Relaxed structures from a DFT study of Sn on C's site in B4C (Cm)

They can include metastable forms and reference structures, such as a clean host or a free molecule. Learned potentials proposed many of the starting structures, and made any amorphous part.

A periodic cell (B252C62Sn, charge +1, atomic moments summing to 0.8 μB), relaxed in r2SCAN:
315
Lattice="1.4589 0 13.2618 -10.6971 -8.391 -4.4211 10.6971 -8.391 4.4211" pbc="T T T"
B -8.222 -9.299 -3.216
B -8.222 -7.482 -3.216
B -5.363 -9.765 -2.166
B -5.363 -7.017 -2.166
B -8.753 -8.391 -1.809
B -4.495 -11.187 -1.638
B -4.495 -5.596 -1.638
B -6.297 -11.18 -1.538
B -6.297 -5.602 -1.538
C -5.245 -8.391 -1.338
B -2.208 -11.183 -0.855
B -6.584 -8.391 -0.852
B -2.208 -5.599 -0.855
C -7.945 -8.391 -0.39
C -3.547 -11.189 -0.347
C -3.547 -5.593 -0.347
C -2.631 -13.981 -0.03
B -4.37 -8.391 -0.017
C -2.638 -8.392 -0.038
C -2.631 -2.801 -0.03
B 0.877 -12.618 0.507
B -3.495 -12.546 0.519
B -3.498 -9.827 0.511
B -7.902 -9.749 0.507
B 0.874 -9.749 0.528
B -7.902 -7.033 0.508
B -3.498 -6.955 0.511
B 0.873 -7.033 0.529
B -3.496 -4.237 0.519
B 0.878 -4.164 0.507
B -0.491 -15.839 1.236
B -0.491 -0.943 1.236
B -1.955 -14.881 1.311
B -1.982 -13.079 1.336
B 2.385 -12.095 1.338
B -6.375 -10.281 1.324
B -1.991 -9.291 1.332
B -1.991 -7.491 1.332
B -6.375 -6.501 1.325
B 2.385 -4.688 1.338
B -1.982 -3.703 1.337
B -1.955 -1.901 1.312
B -0.567 -12.093 1.422
B -0.57 -10.279 1.432
B 2.38 -10.291 1.351
B -4.945 -9.299 1.414
B -4.945 -7.483 1.413
B -0.57 -6.503 1.432
B 2.38 -6.491 1.35
B -0.567 -4.689 1.422
B 1.06 -15.329 2.092
B 1.06 -1.453 2.093
B -3.418 -12.559 2.267
B 0.938 -12.617 2.263
B 5.326 -12.565 2.269
B -7.802 -9.769 2.268
B -3.426 -9.813 2.259
B 0.947 -9.768 2.276
B 5.316 -9.814 2.293
B -7.802 -7.013 2.268
B -3.426 -6.968 2.258
B 0.947 -7.014 2.276
B 5.317 -6.968 2.292
B -3.418 -4.222 2.268
B 0.939 -4.165 2.262
B 5.326 -4.217 2.269
B -2.535 -13.977 2.79
B 1.821 -11.196 2.788
B -2.551 -8.391 2.776
B 6.201 -8.392 2.806
B 1.821 -5.586 2.788
B -2.535 -2.805 2.79
B 0.025 -11.192 2.902
B -4.346 -8.391 2.88
B 4.401 -8.391 2.922
B 0.026 -5.59 2.902
C 1.052 -14.032 3.055
C -3.286 -11.184 3.09
C 5.457 -11.195 3.105
C -7.695 -8.391 3.087
C 1.083 -8.391 3.101
C -3.286 -5.598 3.09
C 5.458 -5.587 3.105
C 1.052 -2.75 3.055
B 8.508 -8.391 3.54
B -0.292 -13.969 3.563
B -4.629 -11.191 3.562
B 4.113 -11.188 3.572
B -9.026 -8.391 3.607
B -0.262 -8.391 3.568
B -4.629 -5.591 3.562
B 4.113 -5.595 3.572
B -0.291 -2.813 3.563
C -1.624 -13.943 4.114
C -5.969 -11.196 4.061
C 2.773 -11.186 4.075
C -1.603 -8.391 4.067
C 7.176 -8.391 4.077
C -5.969 -5.586 4.061
C 2.773 -5.596 4.074
C -1.623 -2.839 4.115
B 1.922 -13.99 4.404
C 3.663 -13.993 4.375
B -2.427 -11.172 4.418
C -0.69 -11.178 4.396
B 6.333 -11.187 4.42
B -6.796 -8.391 4.391
C -5.063 -8.392 4.361
B 1.954 -8.391 4.421
C 3.686 -8.392 4.403
B -2.427 -5.611 4.418
C -0.69 -5.605 4.396
B 6.333 -5.594 4.419
B 1.922 -2.792 4.404
C 3.663 -2.79 4.375
B 2.819 -12.55 4.924
B -5.916 -9.828 4.911
B 2.827 -9.828 4.946
B -1.548 -9.743 4.936
B 7.215 -9.75 4.941
B -5.915 -6.954 4.909
B -1.548 -7.04 4.937
B 2.827 -6.955 4.944
B 7.214 -7.033 4.941
B -1.553 -4.198 4.95
B 2.819 -4.232 4.925
B -1.554 -12.585 4.951
B 4.331 -13.087 5.747
B -4.406 -9.288 5.728
B -4.406 -7.494 5.728
B 4.331 -3.695 5.747
B 1.379 -13.057 5.842
B -0.042 -12.072 5.766
B 5.761 -12.096 5.848
B -2.991 -10.267 5.842
B -0.038 -10.276 5.76
B -7.359 -9.307 5.816
B 4.34 -9.291 5.766
B -7.359 -7.474 5.816
B 4.34 -7.491 5.766
B -2.99 -6.515 5.843
B -0.038 -6.506 5.76
B -0.043 -4.71 5.767
B 5.761 -4.686 5.848
B 1.38 -3.725 5.842
B 1.381 -14.852 5.907
B -2.998 -12.082 5.857
B 5.768 -10.274 5.853
B 1.386 -9.298 5.854
B 1.386 -7.484 5.854
B 5.768 -6.507 5.852
B -2.998 -4.7 5.857
B 1.382 -1.931 5.907
B -0.104 -15.692 6.058
B -0.104 -1.091 6.057
B -1.48 -12.587 6.7
B 2.905 -12.55 6.679
B -5.831 -9.814 6.652
B -1.475 -9.755 6.685
B 2.902 -9.811 6.694
B 7.299 -9.766 6.694
B -5.831 -6.966 6.651
B -1.475 -7.027 6.686
B 2.902 -6.97 6.692
B 7.299 -7.016 6.695
B -1.481 -4.195 6.699
B 2.905 -4.231 6.68
B 10.936 -8.391 6.848
B 3.78 -13.98 7.197
B -0.6 -11.171 7.207
B -6.737 -8.39 7.244
B -4.958 -8.391 7.171
B 3.778 -8.391 7.214
B -0.601 -5.611 7.207
B 3.78 -2.802 7.197
B 1.991 -13.959 7.331
B -2.395 -11.174 7.318
B 6.362 -11.185 7.325
B 1.981 -8.391 7.326
B -2.394 -5.608 7.318
B 6.362 -5.596 7.325
B 1.991 -2.823 7.331
C -5.685 -11.176 7.492
C 3.03 -11.187 7.514
C -1.335 -8.391 7.515
C 7.414 -8.391 7.523
C -5.685 -5.605 7.492
C 3.03 -5.596 7.514
C -1.39 -13.921 7.58
C -1.391 -2.862 7.58
B 1.686 -11.177 7.993
B -2.681 -8.391 7.975
B 6.06 -8.391 7.987
B 1.686 -5.605 7.993
C 0.346 -11.178 8.496
C -4.02 -8.391 8.473
C 4.726 -8.391 8.509
C 0.346 -5.604 8.496
B -9.169 -8.391 8.694
C -7.435 -8.391 8.688
Sn 10.314 -8.39 8.672
C 1.25 -13.97 8.807
B -4.825 -11.192 8.816
C -3.104 -11.191 8.808
B 3.897 -11.186 8.836
C 5.632 -11.183 8.821
B -0.476 -8.391 8.838
C 1.256 -8.392 8.816
B -4.825 -5.59 8.816
C -3.104 -5.592 8.808
B 3.896 -5.596 8.836
C 5.632 -5.599 8.821
C 1.249 -2.812 8.807
B -0.487 -13.961 8.857
B -0.487 -2.821 8.857
B 8.094 -8.39 8.962
B -3.955 -9.753 9.34
B -3.955 -7.029 9.341
B 0.389 -15.401 9.37
B -3.983 -12.629 9.364
B 4.771 -12.622 9.356
B 0.389 -12.533 9.361
B 0.395 -9.823 9.363
B 4.759 -9.752 9.372
B 0.397 -6.959 9.362
B 4.759 -7.031 9.373
B -3.982 -4.154 9.364
B 0.389 -4.249 9.362
B 4.771 -4.16 9.355
B 0.389 -1.382 9.37
B 9.013 -9.955 9.519
B 9.013 -6.827 9.518
B 1.906 -14.872 10.167
B 1.898 -13.074 10.165
B -2.471 -12.088 10.181
B 6.276 -12.092 10.19
B -5.387 -10.284 10.223
B -2.462 -10.289 10.178
B 6.239 -10.296 10.215
B 1.901 -9.291 10.183
B 1.902 -7.491 10.183
B -5.387 -6.498 10.223
B -2.462 -6.494 10.178
B 6.238 -6.485 10.215
B -2.47 -4.694 10.181
B 6.276 -4.69 10.19
B 1.898 -3.708 10.165
B 1.907 -1.911 10.167
B -1.058 -14.879 10.277
B -1.048 -13.063 10.285
B 3.321 -12.099 10.262
B 3.314 -10.284 10.272
B -1.046 -9.299 10.27
B -1.046 -7.482 10.27
B 3.314 -6.498 10.272
B 3.321 -4.683 10.263
B -1.048 -3.718 10.285
B -1.058 -1.903 10.277
B 7.631 -9.321 10.366
B 7.631 -7.462 10.367
B 0.465 -15.39 11.093
B 4.838 -12.616 11.104
B 0.469 -12.55 11.108
B 0.467 -9.811 11.111
B 4.816 -9.768 11.126
B 0.468 -6.97 11.11
B 4.816 -7.014 11.127
B 0.469 -4.232 11.109
B 4.839 -4.166 11.104
B 0.465 -1.392 11.093
B 9.114 -9.849 11.236
B 9.113 -6.933 11.235
B 1.347 -13.967 11.606
B 5.691 -11.194 11.644
B 1.341 -8.391 11.629
B 5.691 -5.588 11.644
B 1.347 -2.815 11.605
B -0.448 -13.975 11.743
B 3.903 -11.195 11.745
B -0.454 -8.391 11.738
B 10.042 -8.392 11.742
B 3.904 -5.586 11.745
B -0.448 -2.806 11.743
B 8.238 -8.391 11.841
C 0.596 -11.183 11.938
C 0.596 -5.599 11.938
C 4.955 -8.391 11.953
B 3.664 -13.944 12.353
B 3.613 -8.391 12.426
B 3.663 -2.837 12.352
B 7.97 -11.213 12.475
B 7.971 -5.57 12.473
C 2.327 -13.939 12.852
C 6.624 -11.176 12.939
C 2.276 -8.391 12.928
C 6.625 -5.606 12.939
C 2.326 -2.843 12.852
C 11.034 -8.391 12.98
C 3.19 -11.184 13.238
C 3.19 -5.598 13.238
B 1.461 -11.179 13.259
B 5.811 -8.391 13.288
C 7.532 -8.392 13.286
B 1.461 -5.602 13.259
B 2.421 -15.328 13.636
B 2.421 -1.455 13.636
B 6.685 -9.826 13.813
B 6.687 -6.957 13.812
B 8.209 -9.297 14.624
B 8.21 -7.486 14.624
B 5.273 -13.081 14.677
B 5.252 -9.299 14.719
B 5.252 -7.483 14.719
B 5.273 -3.701 14.677
C 11.298 -8.39 16.283

A periodic cell (B96C23Sn, charge +2), relaxed in r2SCAN:
120
Lattice="-4.8622 0 8.8409 -8.7521 -5.594 -0.0004 8.7521 -5.594 0.0004" pbc="T T T"
B -4.329 -2.798 0.008
B 4.401 -2.833 0.022
B 0.94 -9.735 0.423
B -3.504 -6.971 0.526
B 0.891 -7.039 0.492
B 5.259 -6.941 0.53
B 5.269 -4.257 0.538
B -3.481 -4.238 0.53
B 0.859 -4.164 0.52
B 0.879 -1.463 0.468
B -6.304 -4.705 1.244
B -0.522 -10.238 1.332
B -1.974 -9.29 1.346
B -1.996 -7.491 1.344
B -6.327 -6.529 1.265
B 2.374 -6.496 1.338
B 2.377 -4.696 1.345
B -1.984 -1.897 1.348
B -4.932 -7.511 1.409
B 3.798 -7.476 1.408
B -0.57 -6.514 1.416
B -0.573 -4.695 1.431
B -4.925 -3.704 1.39
B -1.986 -3.706 1.356
B 3.817 -3.73 1.445
B -0.548 -0.915 1.361
B 1.043 -9.728 2.137
B 1.01 -1.446 2.182
B -3.448 -6.972 2.269
B 0.933 -7.022 2.258
B 5.316 -6.969 2.284
B -3.438 -4.225 2.268
B 0.933 -4.17 2.272
B 5.342 -4.233 2.286
B -8.532 -5.566 2.572
B -6.823 -5.598 2.653
B -2.574 -8.378 2.789
B 1.815 -5.597 2.782
B -2.579 -2.805 2.798
B -4.369 -8.402 2.9
B 0.019 -5.599 2.9
B -4.38 -2.809 2.883
C 1.026 -8.42 3.067
C -3.324 -5.598 3.092
C 5.488 -5.603 3.118
C 1.028 -2.772 3.089
B -0.34 -8.371 3.527
B -4.659 -5.602 3.587
B 4.127 -5.597 3.56
B -0.321 -2.796 3.573
C -1.669 -8.345 4.102
C -6.016 -5.602 4.06
C 2.779 -5.594 4.059
C -1.66 -2.829 4.098
C -5.12 -8.397 4.381
B 1.897 -8.374 4.396
B -2.461 -5.591 4.416
C -0.717 -5.588 4.392
C -5.128 -2.815 4.369
B 1.903 -2.809 4.415
B -2.495 -11.17 4.501
Sn -8.903 -5.431 4.563
B -5.982 -6.963 4.943
B -1.579 -6.995 4.927
B 2.804 -6.95 4.914
B -5.997 -4.247 4.935
B 2.779 -4.246 4.927
B -1.799 -9.627 5.042
B -1.591 -4.177 4.952
B -1.629 -1.563 5.074
B -4.462 -7.494 5.744
B -4.474 -1.938 5.731
B -4.512 -9.293 5.754
B 1.371 -7.427 5.825
B -3.028 -6.519 5.847
B -0.058 -6.472 5.751
B -0.077 -4.7 5.766
B -4.474 -3.732 5.754
B -3.17 -10.31 5.891
B -7.376 -7.559 5.928
B -3.036 -4.709 5.862
B 1.355 -3.735 5.856
B -7.4 -3.597 5.91
B -3.084 -0.955 5.858
B -8.933 -6.927 6.09
B -9.044 -3.973 6.304
B -5.872 -6.975 6.706
B -1.49 -7.015 6.675
B 2.885 -6.961 6.67
B -5.901 -4.229 6.696
B -1.509 -4.197 6.703
B 2.864 -4.23 6.69
B -1.789 -9.825 6.781
B -1.663 -1.492 6.807
B -4.964 -8.39 7.201
B -0.622 -5.602 7.223
B -5.001 -2.809 7.193
B -9.428 -5.649 7.259
B -2.422 -5.614 7.344
B -6.751 -8.419 7.368
C -1.138 -8.442 7.419
B -11.254 -5.668 7.368
B -6.758 -2.765 7.354
C -5.768 -5.596 7.524
C 3.02 -5.602 7.487
C -1.36 -2.881 7.583
B -2.562 -8.41 7.816
B -7.104 -5.616 8.022
B 1.68 -5.596 7.979
B -2.705 -2.845 8.024
C -3.9 -8.372 8.411
C -8.451 -5.597 8.518
C 0.345 -5.599 8.495
C -4.059 -2.821 8.468
C -7.494 -8.406 8.828
C -11.894 -5.622 8.792
B -4.873 -5.601 8.835
C -3.142 -5.599 8.818
B 3.896 -5.597 8.786
C -7.47 -2.783 8.833

A periodic cell (B96C23Sn, charge +2), relaxed in HSE06:
120
Lattice="-4.8622 0 8.8409 -8.7521 -5.594 -0.0004 8.7521 -5.594 0.0004" pbc="T T T"
B -4.336 -2.78 0.02
B 4.413 -2.831 0.025
B 0.921 -9.741 0.417
B 0.915 -1.463 0.418
B -3.485 -6.973 0.537
B 0.867 -7.034 0.513
B 5.266 -6.943 0.537
B 5.274 -4.256 0.538
B -3.482 -4.228 0.534
B 0.865 -4.168 0.517
B -6.308 -6.522 1.238
B -6.305 -4.69 1.234
B -0.522 -10.256 1.295
B -1.968 -9.299 1.34
B 2.374 -6.501 1.341
B 2.377 -4.701 1.342
B -1.971 -1.906 1.335
B -0.523 -0.944 1.294
B -4.916 -7.509 1.408
B -1.986 -7.499 1.353
B 3.816 -7.47 1.435
B -0.57 -6.505 1.432
B -0.569 -4.694 1.433
B -4.914 -3.696 1.407
B -1.986 -3.705 1.354
B 3.823 -3.729 1.446
B 1.036 -9.738 2.123
B 1.036 -1.463 2.125
B -3.429 -6.977 2.276
B 0.936 -7.025 2.267
B -3.43 -4.225 2.274
B 0.937 -4.175 2.269
B 5.345 -4.228 2.291
B -3.415 -1.379 2.29
B -8.518 -5.601 2.481
B -6.819 -5.601 2.632
B -2.556 -8.386 2.803
B 1.819 -5.6 2.785
B -2.561 -2.81 2.802
B -4.356 -8.399 2.904
B 0.022 -5.6 2.912
B -4.359 -2.808 2.901
C 1.042 -8.436 3.06
C -3.307 -5.601 3.096
C 5.515 -5.603 3.117
C 1.041 -2.765 3.064
B -0.311 -8.364 3.544
B 4.137 -5.607 3.53
B -0.312 -2.83 3.546
B -4.649 -5.602 3.575
C -6.012 -5.601 4.038
C -1.641 -8.353 4.112
C 2.793 -5.599 4.055
C -1.643 -2.844 4.107
C -5.111 -8.388 4.38
B 1.912 -8.396 4.393
Sn -9.033 -5.59 4.361
B -2.451 -5.6 4.425
C -0.712 -5.598 4.405
C -5.112 -2.814 4.377
B 1.913 -2.804 4.395
B 6.169 -5.601 4.534
B -5.971 -6.953 4.926
B 2.802 -6.962 4.911
B -5.97 -4.247 4.923
B 2.801 -4.237 4.912
B -1.572 -7.005 4.951
B -1.577 -4.191 4.952
B -1.684 -9.612 5.093
B -1.673 -1.587 5.095
B -4.482 -9.269 5.748
B -4.457 -7.479 5.747
B -4.459 -3.725 5.748
B -4.48 -1.935 5.745
B 1.358 -7.467 5.826
B -0.062 -6.487 5.764
B -0.065 -4.709 5.763
B 1.358 -3.727 5.83
B -3.086 -10.254 5.915
B -7.37 -7.534 5.888
B -3.018 -6.504 5.859
B -3.02 -4.696 5.859
B -7.37 -3.66 5.887
B -3.079 -0.945 5.914
B -8.925 -6.87 6.099
B -8.935 -4.314 6.107
B -5.877 -6.963 6.692
B -1.488 -7.007 6.701
B 2.87 -6.974 6.665
B -5.88 -4.235 6.687
B -1.493 -4.189 6.703
B 2.867 -4.226 6.665
B -1.656 -9.741 6.815
B -1.646 -1.465 6.816
B -4.995 -8.38 7.19
B -0.615 -5.597 7.223
B -4.998 -2.817 7.189
B -6.77 -8.412 7.349
B -9.407 -5.598 7.283
B -2.418 -5.6 7.34
B -6.77 -2.787 7.345
B -11.21 -5.604 7.365
C -5.755 -5.597 7.522
C 3.012 -5.597 7.461
C -1.31 -8.341 7.565
C -1.328 -2.86 7.574
B -2.671 -8.352 7.988
B -7.09 -5.6 8.03
B 1.678 -5.6 7.976
B -2.684 -2.861 7.995
C -4.027 -8.365 8.444
C -4.039 -2.837 8.447
C -8.432 -5.602 8.541
C 0.346 -5.599 8.504
B 3.908 -5.606 8.745
C -7.49 -8.409 8.829
C -11.884 -5.602 8.77
B -4.868 -5.601 8.838
C -3.141 -5.6 8.822
C -7.483 -2.792 8.832

A periodic cell (B96C23Sn, charge +1, net moment 1 μB), relaxed in HSE06:
120
Lattice="-4.8622 0 8.8409 -8.7521 -5.594 -0.0004 8.7521 -5.594 0.0004" pbc="T T T"
B -4.341 -8.417 0.024
B -0.007 -5.597 0.004
B -4.341 -2.779 0.02
B 0.928 -9.737 0.403
B 0.927 -1.458 0.404
B -3.478 -6.971 0.547
B 0.864 -7.028 0.523
B 5.27 -6.944 0.539
B -3.477 -4.222 0.544
B 0.863 -4.164 0.524
B 5.273 -4.249 0.541
B -6.302 -6.516 1.236
B -6.301 -4.686 1.233
B -0.515 -10.25 1.259
B -1.967 -9.296 1.337
B 2.379 -4.697 1.349
B -1.968 -1.902 1.332
B -0.516 -0.941 1.26
B -4.909 -7.503 1.415
B -1.982 -7.499 1.36
B 3.822 -7.471 1.442
B -0.571 -6.499 1.44
B 2.376 -6.499 1.35
B -0.57 -4.69 1.439
B -4.911 -3.69 1.414
B -1.984 -3.698 1.361
B 3.825 -3.719 1.448
B 1.037 -9.733 2.113
B 1.038 -1.46 2.113
B -3.423 -6.976 2.285
B 0.934 -7.021 2.275
B -3.424 -4.217 2.283
B 0.936 -4.17 2.276
B 5.345 -4.224 2.291
B -3.411 -1.375 2.29
B -8.52 -5.597 2.426
B -6.826 -5.597 2.632
B -2.545 -8.389 2.809
B 1.815 -5.596 2.793
B -2.549 -2.802 2.808
B -4.349 -8.394 2.909
B 0.019 -5.595 2.917
B -4.351 -2.8 2.906
C 1.043 -8.436 3.062
C -3.308 -5.596 3.106
C 5.467 -5.596 3.112
C 1.045 -2.756 3.065
B -0.302 -8.372 3.569
B -4.653 -5.598 3.582
B 4.105 -5.6 3.555
B -0.301 -2.816 3.57
C -6.017 -5.598 4.039
C -1.632 -8.348 4.126
C 2.768 -5.595 4.077
C -1.634 -2.84 4.121
Sn -9.121 -5.595 4.249
C -5.104 -8.385 4.388
B 1.91 -8.404 4.405
B -2.45 -5.596 4.435
C -0.713 -5.595 4.412
C -5.105 -2.808 4.384
B 1.911 -2.789 4.409
B 6.147 -5.593 4.533
B -5.97 -6.952 4.933
B 2.796 -6.966 4.925
B -5.969 -4.242 4.93
B 2.796 -4.227 4.927
B -1.572 -7 4.962
B -1.573 -4.189 4.962
B -1.678 -9.623 5.093
B -1.673 -1.572 5.096
B -4.473 -9.273 5.765
B -4.453 -7.482 5.751
B 1.358 -7.477 5.841
B -0.065 -6.49 5.775
B -0.064 -4.702 5.774
B -4.454 -3.716 5.75
B 1.357 -3.711 5.847
B -4.471 -1.924 5.758
B -3.064 -10.248 5.926
B -7.378 -7.518 5.908
B -3.017 -6.499 5.869
B -3.017 -4.689 5.867
B -7.377 -3.671 5.903
B -3.061 -0.938 5.924
B -8.853 -6.68 6.053
B -8.857 -4.513 6.056
B -5.875 -6.962 6.694
B -1.49 -7.006 6.71
B 2.87 -6.975 6.667
B -5.876 -4.229 6.689
B -1.491 -4.183 6.711
B 2.868 -4.217 6.668
B -1.573 -9.729 6.801
B -1.57 -1.463 6.805
B -5.003 -8.378 7.194
B -0.613 -5.594 7.228
B -5.003 -2.813 7.192
B -6.773 -8.408 7.343
B -9.399 -5.595 7.315
B -2.416 -5.595 7.341
B -6.774 -2.784 7.339
B -11.18 -5.596 7.351
C 3.019 -5.596 7.45
C -5.749 -5.594 7.524
C -1.342 -8.341 7.582
C -1.347 -2.85 7.586
B -2.691 -8.329 8.004
B -7.086 -5.597 8.025
B 1.687 -5.595 7.971
B -2.696 -2.868 8.006
C -4.047 -2.84 8.45
C -4.043 -8.353 8.451
C 0.355 -5.595 8.506
C -8.417 -5.598 8.564
B 3.925 -5.599 8.721
C -7.491 -8.402 8.831
C -11.868 -5.597 8.755
C -3.14 -5.596 8.828
C -7.49 -2.792 8.831

A periodic cell (B96C23Sn), relaxed in HSE06:
120
Lattice="-4.8622 0 8.8409 -8.7521 -5.594 -0.0004 8.7521 -5.594 0.0004" pbc="T T T"
B -4.341 -8.412 0.015
B -0.008 -5.597 0.007
B -4.341 -2.783 0.014
B 0.937 -9.737 0.403
B 0.938 -1.456 0.402
B -3.475 -6.97 0.547
B 0.867 -7.029 0.526
B 5.272 -6.947 0.539
B -3.474 -4.222 0.546
B 0.867 -4.163 0.526
B 5.273 -4.246 0.539
B -6.294 -6.511 1.235
B -6.293 -4.686 1.232
B -0.505 -10.253 1.254
B -1.967 -9.299 1.338
B -1.966 -1.899 1.335
B -0.506 -0.937 1.255
B -4.906 -7.5 1.409
B -1.981 -7.501 1.36
B 3.825 -7.477 1.439
B -0.571 -6.5 1.441
B 2.378 -6.5 1.357
B -0.57 -4.688 1.439
B 2.379 -4.696 1.355
B -4.906 -3.689 1.411
B -1.982 -3.695 1.362
B 3.825 -3.712 1.442
B 1.047 -9.734 2.113
B 1.047 -1.457 2.112
B -3.423 -6.978 2.286
B 0.933 -7.024 2.28
B 5.339 -6.965 2.288
B -3.422 -4.214 2.284
B 0.933 -4.167 2.28
B 5.339 -4.227 2.287
B -8.505 -5.596 2.421
B -6.82 -5.596 2.631
B -2.545 -8.393 2.807
B 1.808 -5.595 2.8
B -2.545 -2.799 2.807
B -4.35 -8.396 2.906
B 0.014 -5.595 2.916
B -4.351 -2.796 2.905
C 1.041 -8.438 3.068
C -3.31 -5.596 3.107
C 5.397 -5.597 3.105
C 1.04 -2.753 3.07
B -0.303 -8.398 3.589
B -4.654 -5.597 3.588
B 4.061 -5.597 3.581
B -0.303 -2.792 3.591
C -6.017 -5.597 4.045
C -1.637 -8.345 4.129
C 2.732 -5.595 4.104
C -1.639 -2.847 4.128
Sn -9.194 -5.598 4.216
C -5.105 -8.388 4.392
B 1.906 -8.411 4.419
B -2.451 -5.597 4.438
C -0.715 -5.596 4.414
C -5.105 -2.805 4.391
B 1.906 -2.783 4.419
B 6.155 -5.599 4.518
B -5.972 -6.953 4.939
B 2.786 -6.972 4.939
B -5.973 -4.241 4.938
B 2.787 -4.221 4.94
B -1.573 -7.001 4.963
B -1.575 -4.192 4.963
B -1.692 -9.646 5.068
B -1.696 -1.546 5.064
B -4.471 -9.28 5.776
B -4.454 -7.486 5.753
B -0.067 -6.494 5.779
B -0.066 -4.703 5.777
B -4.456 -3.712 5.754
B -4.47 -1.917 5.774
B -3.073 -10.267 5.912
B -7.385 -7.513 5.928
B 1.356 -7.485 5.857
B -3.018 -6.5 5.872
B -3.018 -4.69 5.87
B -7.387 -3.676 5.928
B 1.355 -3.705 5.86
B -3.074 -0.923 5.915
B -8.809 -6.602 6.024
B -8.811 -4.591 6.022
B -5.873 -6.966 6.697
B -1.492 -7.009 6.71
B 2.869 -6.979 6.677
B -5.875 -4.226 6.696
B -1.492 -4.183 6.711
B 2.868 -4.214 6.676
B -1.537 -9.739 6.772
B -1.537 -1.453 6.77
B -5.002 -8.38 7.197
B -0.615 -5.595 7.228
B -5.003 -2.812 7.197
B -6.77 -8.407 7.344
B -11.172 -5.596 7.337
B -9.391 -5.594 7.314
B -2.416 -5.596 7.343
B -6.77 -2.785 7.344
C -5.749 -5.596 7.529
C 3.025 -5.597 7.453
C -1.342 -8.353 7.57
C -1.34 -2.839 7.569
B -2.69 -8.343 7.989
B -7.093 -5.598 8.013
B 1.693 -5.595 7.972
B -2.688 -2.849 7.984
C -4.035 -2.841 8.449
C -4.036 -8.351 8.451
C 0.359 -5.596 8.504
C -8.415 -5.595 8.57
B 3.939 -5.598 8.717
C -7.488 -8.398 8.833
C -11.851 -5.596 8.751
C -3.139 -5.596 8.832
C -7.489 -2.794 8.832

A periodic cell (B96C23Sn, charge -1, net moment 1 μB), relaxed in HSE06:
120
Lattice="-4.8622 0 8.8409 -8.7521 -5.594 -0.0004 8.7521 -5.594 0.0004" pbc="T T T"
B -4.346 -8.411 0.018
B -4.345 -2.792 -0.001
B 0.923 -9.738 0.418
B 0.924 -1.45 0.426
B 0.846 -7.021 0.514
B 5.268 -6.955 0.529
B -3.486 -4.243 0.544
B 0.841 -4.176 0.518
B 5.263 -4.245 0.539
B -3.479 -6.963 0.557
B -6.307 -6.508 1.248
B -6.306 -4.685 1.241
B -0.517 -10.258 1.286
B -1.981 -9.3 1.348
B 2.36 -6.499 1.348
B 2.36 -4.702 1.347
B -1.977 -1.902 1.339
B -0.521 -0.933 1.29
B -4.918 -7.504 1.413
B -1.997 -7.503 1.357
B 3.813 -7.475 1.422
B -0.593 -6.504 1.437
B -0.591 -4.691 1.438
B -4.916 -3.685 1.406
B -1.995 -3.698 1.363
B 3.808 -3.716 1.439
B 1.033 -9.739 2.126
B 1.034 -1.452 2.138
B -3.44 -6.981 2.286
B 0.915 -7.027 2.276
B 5.327 -6.964 2.278
B -3.433 -4.21 2.281
B 0.92 -4.171 2.275
B 5.321 -4.23 2.284
B -8.53 -5.602 2.482
B -6.832 -5.593 2.646
B -2.569 -8.385 2.795
B 1.798 -5.598 2.794
B -2.555 -2.793 2.805
B -4.368 -8.402 2.904
B 0.005 -5.596 2.91
B -4.36 -2.788 2.893
C 1.014 -8.439 3.082
C -3.314 -5.592 3.106
C 5.399 -5.6 3.094
C 1.034 -2.763 3.075
B -0.34 -8.435 3.613
B -4.655 -5.603 3.587
B 4.076 -5.608 3.611
B -0.309 -2.742 3.599
C -1.688 -8.308 4.117
C -6.012 -5.598 4.053
C 2.728 -5.597 4.097
C -1.642 -2.824 4.125
Sn -9.137 -5.439 4.328
C -5.114 -8.393 4.394
B 1.907 -8.41 4.421
B -2.452 -5.58 4.434
C -0.717 -5.591 4.41
C -5.104 -2.792 4.379
B 1.9 -2.794 4.424
B 6.161 -5.577 4.499
B -5.978 -6.961 4.944
B 2.784 -6.968 4.937
B -5.931 -4.228 4.94
B 2.783 -4.23 4.944
B -1.851 -9.608 5.013
B -1.587 -6.982 4.957
B -1.566 -4.177 4.958
B -1.667 -1.504 5.047
B -4.416 -3.684 5.746
B -4.482 -9.28 5.782
B -4.462 -7.483 5.753
B -0.073 -6.501 5.778
B -0.065 -4.709 5.776
B -4.458 -1.898 5.754
B -3.106 -10.283 5.908
B -7.385 -7.547 5.938
B 1.358 -7.495 5.861
B -3.026 -6.488 5.869
B -3.005 -4.677 5.863
B 1.359 -3.722 5.866
B -3.076 -0.911 5.888
B -7.305 -3.687 5.958
B -8.793 -6.635 6.059
B -8.496 -4.824 6.268
B -1.5 -7.014 6.704
B 2.878 -6.973 6.678
B -5.877 -6.949 6.698
B -10.192 -4.172 6.702
B -5.783 -4.218 6.689
B -1.49 -4.185 6.708
B 2.866 -4.214 6.687
B -1.549 -1.458 6.769
B -5.002 -8.373 7.201
B -0.623 -5.601 7.226
B -4.963 -2.793 7.189
B -11.202 -5.59 7.326
B -2.429 -5.598 7.339
B -6.729 -2.778 7.349
B -6.769 -8.406 7.353
B -9.46 -5.638 7.403
C -1.33 -8.381 7.532
C -5.829 -5.573 7.506
C 3.023 -5.596 7.466
B -7.336 -5.467 7.626
C -1.343 -2.848 7.566
B -2.678 -8.384 7.97
B 1.687 -5.594 7.972
B -2.686 -2.839 7.997
C -4.025 -8.357 8.452
C 0.352 -5.597 8.5
C -4.03 -2.83 8.466
C -8.445 -5.622 8.617
B 3.924 -5.596 8.743
C -7.495 -8.394 8.838
C -11.869 -5.594 8.756
B -4.961 -5.6 8.831
C -3.174 -5.597 8.82
C -7.481 -2.805 8.83
